Relaxed structures from a DFT study of OH adsorbed on Si-terminated tetragonal MoSi2(112) precovered with 14.5 O per nm²

They can include metastable forms and reference structures, such as a clean host or a free molecule. Learned potentials proposed many of the starting structures, and made any amorphous part.

A slab (HMo24O19Si60), relaxed in rev-vdW-DF2 with the first 48 atoms held:
104
Lattice="12.8556 0 0 -3.222 9.6417 0 0 0 25" pbc="T T F"
Si 3.178 3.18 6
Si 9.606 3.18 6
Si -0.039 6.394 6
Si 6.389 6.394 6
Si 3.172 9.608 6
Si 9.6 9.608 6
Si 5.609 2.397 6.673
Si 12.036 2.397 6.673
Si 2.392 5.611 6.673
Si 8.82 5.611 6.673
Si -0.825 8.825 6.673
Si 5.603 8.825 6.673
Mo 1.581 1.583 7.321
Mo 8.009 1.583 7.321
Mo 4.793 4.797 7.321
Mo 11.22 4.797 7.321
Mo 1.576 8.011 7.321
Mo 8.004 8.011 7.321
Si 3.982 0.769 7.968
Si 10.41 0.769 7.968
Si 0.765 3.983 7.968
Si 7.193 3.983 7.968
Si 3.977 7.197 7.968
Si 10.404 7.197 7.968
Si 3.196 3.199 8.641
Si 9.624 3.199 8.641
Si -0.02 6.413 8.641
Si 6.407 6.413 8.641
Si 3.191 9.627 8.641
Si 9.619 9.627 8.641
Mo 5.597 2.385 9.289
Mo 12.024 2.385 9.289
Mo 2.38 5.599 9.289
Mo 8.808 5.599 9.289
Mo -0.836 8.813 9.289
Mo 5.591 8.813 9.289
Si 1.57 1.571 9.937
Si 7.997 1.571 9.937
Si 4.781 4.785 9.937
Si 11.209 4.785 9.937
Si 1.564 7.999 9.937
Si 7.992 7.999 9.937
Si 4 0.787 10.609
Si 10.428 0.787 10.609
Si 0.784 4.001 10.609
Si 7.212 4.001 10.609
Si 3.995 7.215 10.609
Si 10.423 7.215 10.609
Mo 3.194 3.208 11.179
Mo -0.031 6.428 11.172
Mo 6.376 6.421 11.208
Mo 9.637 9.626 11.168
Mo 9.624 3.178 11.345
Mo 3.194 9.615 11.252
Si 12.067 2.352 11.942
Si 2.388 5.576 11.955
Si 8.735 5.635 12.003
Si -0.825 8.789 12.031
Si 5.539 2.349 12.082
Si 5.64 8.742 12.075
Si 1.653 1.729 12.445
Si 8.163 1.431 12.494
Si -1.559 4.906 12.523
Si 4.821 4.91 12.526
Si 8.125 8.046 12.481
Si 1.575 8.109 12.562
Mo 0.774 4.017 13.074
Mo 10.4 7.208 13.113
Mo 10.639 0.672 13.19
Mo 7.122 4.017 13.205
Mo 3.923 0.79 13.287
Mo 3.859 7.241 13.252
Si 9.603 3.061 13.924
O 8.076 2.161 14.071
O 12.569 0.741 14.497
Si 2.128 5.768 14.549
O 0.416 5.55 14.634
Si 5.469 8.664 14.615
Si -0.235 2.419 14.704
O 8.87 4.333 14.702
Si -2.506 9.039 14.837
O 10.886 2.532 14.873
O 3.781 2.672 14.867
O 2.339 0.219 15.009
Si 9.332 5.951 15.046
Si -1.004 6.456 15.012
O 5.422 7.033 14.983
O 3.909 9.124 14.968
O 6.718 9.538 15.041
Si 2.207 3.337 15.077
Si 5.426 3.278 15.066
Si 6.457 5.671 15.085
Si 5.779 0.48 15.17
Si 0.424 8.928 15.422
O 7.846 6.308 15.749
O 6.101 1.957 15.813
O 2.617 4.787 15.816
O 0.944 2.579 15.933
O 10.715 5.704 15.993
O -0.125 7.518 15.968
O 5.582 4.615 16.055
O -2.853 8.682 16.408
O 1.664 9.366 16.386
H 9.662 9.384 16.987

A slab (HMo24O19Si60), relaxed in rev-vdW-DF2 with the first 48 atoms held:
104
Lattice="12.8556 0 0 -3.222 9.6417 0 0 0 25" pbc="T T F"
Si 3.178 3.18 6
Si 9.606 3.18 6
Si -0.039 6.394 6
Si 6.389 6.394 6
Si 3.172 9.608 6
Si 9.6 9.608 6
Si 5.609 2.397 6.673
Si 12.036 2.397 6.673
Si 2.392 5.611 6.673
Si 8.82 5.611 6.673
Si -0.825 8.825 6.673
Si 5.603 8.825 6.673
Mo 1.581 1.583 7.321
Mo 8.009 1.583 7.321
Mo 4.793 4.797 7.321
Mo 11.22 4.797 7.321
Mo 1.576 8.011 7.321
Mo 8.004 8.011 7.321
Si 3.982 0.769 7.968
Si 10.41 0.769 7.968
Si 0.765 3.983 7.968
Si 7.193 3.983 7.968
Si 3.977 7.197 7.968
Si 10.404 7.197 7.968
Si 3.196 3.199 8.641
Si 9.624 3.199 8.641
Si -0.02 6.413 8.641
Si 6.407 6.413 8.641
Si 3.191 9.627 8.641
Si 9.619 9.627 8.641
Mo 5.597 2.385 9.289
Mo 12.024 2.385 9.289
Mo 2.38 5.599 9.289
Mo 8.808 5.599 9.289
Mo -0.836 8.813 9.289
Mo 5.591 8.813 9.289
Si 1.57 1.571 9.937
Si 7.997 1.571 9.937
Si 4.781 4.785 9.937
Si 11.209 4.785 9.937
Si 1.564 7.999 9.937
Si 7.992 7.999 9.937
Si 4 0.787 10.609
Si 10.428 0.787 10.609
Si 0.784 4.001 10.609
Si 7.212 4.001 10.609
Si 3.995 7.215 10.609
Si 10.423 7.215 10.609
Mo 3.187 3.208 11.174
Mo -0.026 6.416 11.175
Mo 6.378 6.432 11.222
Mo 9.624 9.623 11.161
Mo 9.631 3.174 11.342
Mo 3.206 9.62 11.273
Si -0.77 2.34 11.932
Si 2.39 5.578 11.954
Si 8.765 5.645 11.984
Si -0.825 8.77 12.032
Si 5.478 2.38 12.143
Si 5.641 8.766 12.076
Si 1.671 1.699 12.439
Si 7.845 1.73 12.519
Si -1.532 4.873 12.531
Si 4.784 4.923 12.523
Si 8.15 8.043 12.514
Si 1.589 8.092 12.57
Mo 0.807 3.986 13.072
Mo 7.076 4.114 13.102
Mo 10.422 7.157 13.115
Mo 3.928 0.746 13.296
Mo 10.658 0.678 13.324
Mo 3.88 7.229 13.262
Si 9.724 3.016 13.888
O 8.779 1.519 13.995
O -0.222 0.673 14.403
Si 2.158 5.728 14.542
Si -0.128 2.359 14.689
O 8.842 4.126 14.727
O 0.447 5.498 14.658
Si 5.549 8.575 14.659
O 11.001 2.446 14.865
O 3.848 2.587 14.875
Si -2.469 8.963 14.852
O 2.353 0.137 15.036
Si 5.518 3.178 14.992
Si 9.337 5.787 15.008
Si -0.986 6.392 15.018
O 5.415 6.946 15.028
O 3.962 9.013 14.981
Si 5.829 0.371 15.129
Si 2.289 3.292 15.059
Si 6.468 5.607 15.094
O 6.906 9.252 15.128
Si 0.445 8.859 15.444
O 6.262 1.854 15.679
O 2.689 4.743 15.792
O 7.889 6.19 15.761
O 1.044 2.501 15.907
O 5.67 4.473 16.038
O 10.728 5.587 15.958
O -0.127 7.457 15.997
O -2.825 8.758 16.448
O 1.704 9.316 16.376
H 9.085 8.658 16.659

A slab (Mo24O18Si60), relaxed in rev-vdW-DF2 with the first 48 atoms held:
102
Lattice="12.8556 0 0 -3.222 9.6417 0 0 0 25" pbc="T T F"
Si 3.178 3.18 6
Si 9.606 3.18 6
Si -0.039 6.394 6
Si 6.389 6.394 6
Si 3.172 9.608 6
Si 9.6 9.608 6
Si 5.609 2.397 6.673
Si 12.036 2.397 6.673
Si 2.392 5.611 6.673
Si 8.82 5.611 6.673
Si -0.825 8.825 6.673
Si 5.603 8.825 6.673
Mo 1.581 1.583 7.321
Mo 8.009 1.583 7.321
Mo 4.793 4.797 7.321
Mo 11.22 4.797 7.321
Mo 1.576 8.011 7.321
Mo 8.004 8.011 7.321
Si 3.982 0.769 7.968
Si 10.41 0.769 7.968
Si 0.765 3.983 7.968
Si 7.193 3.983 7.968
Si 3.977 7.197 7.968
Si 10.404 7.197 7.968
Si 3.196 3.199 8.641
Si 9.624 3.199 8.641
Si -0.02 6.413 8.641
Si 6.407 6.413 8.641
Si 3.191 9.627 8.641
Si 9.619 9.627 8.641
Mo 5.597 2.385 9.289
Mo 12.024 2.385 9.289
Mo 2.38 5.599 9.289
Mo 8.808 5.599 9.289
Mo -0.836 8.813 9.289
Mo 5.591 8.813 9.289
Si 1.57 1.571 9.937
Si 7.997 1.571 9.937
Si 4.781 4.785 9.937
Si 11.209 4.785 9.937
Si 1.564 7.999 9.937
Si 7.992 7.999 9.937
Si 4 0.787 10.609
Si 10.428 0.787 10.609
Si 0.784 4.001 10.609
Si 7.212 4.001 10.609
Si 3.995 7.215 10.609
Si 10.423 7.215 10.609
Mo 3.19 3.21 11.181
Mo -0.03 6.421 11.17
Mo 6.37 6.422 11.206
Mo -3.207 9.632 11.21
Mo 3.195 9.616 11.255
Mo 9.624 3.177 11.353
Si 12.05 2.346 11.963
Si 2.379 5.574 11.954
Si 8.721 5.624 11.987
Si -0.778 8.75 11.992
Si 5.541 2.351 12.073
Si 5.625 8.739 12.073
Si 1.643 1.757 12.439
Si 8.166 1.43 12.501
Si -1.56 4.891 12.516
Si 4.814 4.909 12.526
Si 8.097 8.035 12.469
Si 1.584 8.103 12.561
Mo 0.761 4.027 13.087
Mo 10.386 7.199 13.091
Mo 10.612 0.658 13.205
Mo 7.112 4.019 13.209
Mo 3.926 0.796 13.277
Mo 3.851 7.241 13.253
Si 9.597 3.068 13.938
O 8.073 2.166 14.077
Si -2.355 9.267 14.238
Si 2.114 5.788 14.546
O 12.545 0.738 14.642
Si 5.442 8.665 14.617
O 8.86 4.342 14.712
O 0.398 5.596 14.651
Si -0.255 2.449 14.753
O 10.874 2.556 14.909
O 3.774 2.696 14.874
O 2.298 0.283 14.992
Si 9.308 5.964 15.025
Si -1.035 6.494 15.009
O 5.399 7.036 14.99
O 3.886 9.125 14.979
O 6.687 9.544 15.041
Si 5.421 3.29 15.073
Si 2.202 3.371 15.092
Si 6.442 5.682 15.08
Si 5.764 0.493 15.167
Si 0.4 8.952 15.38
O 7.832 6.34 15.73
O 6.091 1.965 15.816
O 2.617 4.824 15.82
O 0.937 2.639 15.96
O 10.672 5.779 16.009
O -0.223 7.591 15.973
O 5.583 4.625 16.062
O 1.621 9.387 16.369
